Relaxed point defects in LaCeTiO5 (P21/m)

Each is one defect in a periodic cell, named by the atoms that it adds and removes. Nearby atoms may have rearranged, and its site needn't be the most stable one. Unless it was free, the lattice is the bulk crystal's, which may come from another functional.

One interstitial He atom (Ce4HeLa4O20Ti4, net moment 4 μB), relaxed in r2SCAN with the lattice free:
33
Lattice="6.2392 3.8758 -0.0192 -6.2392 3.8758 0.0192 5.7614 0 10.1171" pbc="T T T"
He -0.003 0.982 0.377
O -2.463 2.917 0.994
O 3.777 2.922 0.975
La 2.412 0.982 1.578
La 2.391 4.857 1.579
O 0.746 2.943 1.711
O 0.746 6.772 1.711
Ti -0.962 2.934 2.245
Ti 5.278 2.905 2.226
O -1.442 4.857 2.465
O 4.811 4.857 2.464
O 2.261 0.982 3.989
O 2.25 4.857 3.978
O -0.84 2.934 4.119
O 5.399 2.905 4.1
Ce 4.356 0.982 5.045
Ce 4.355 4.857 4.979
Ce 7.547 2.926 5.145
Ce 1.308 2.913 5.164
O 0.297 4.857 6.06
O 6.487 4.857 6.072
O 3.404 2.941 6.184
O 3.404 6.773 6.184
O 0.845 2.921 7.731
O 7.084 2.918 7.712
Ti 0.38 4.857 7.925
Ti 6.624 4.857 7.953
O 4.871 0.982 8.319
O 4.937 4.857 8.545
La 3.265 2.927 8.589
La 9.504 2.912 8.57
O 1.89 4.857 9.19
O 8.143 4.857 9.172
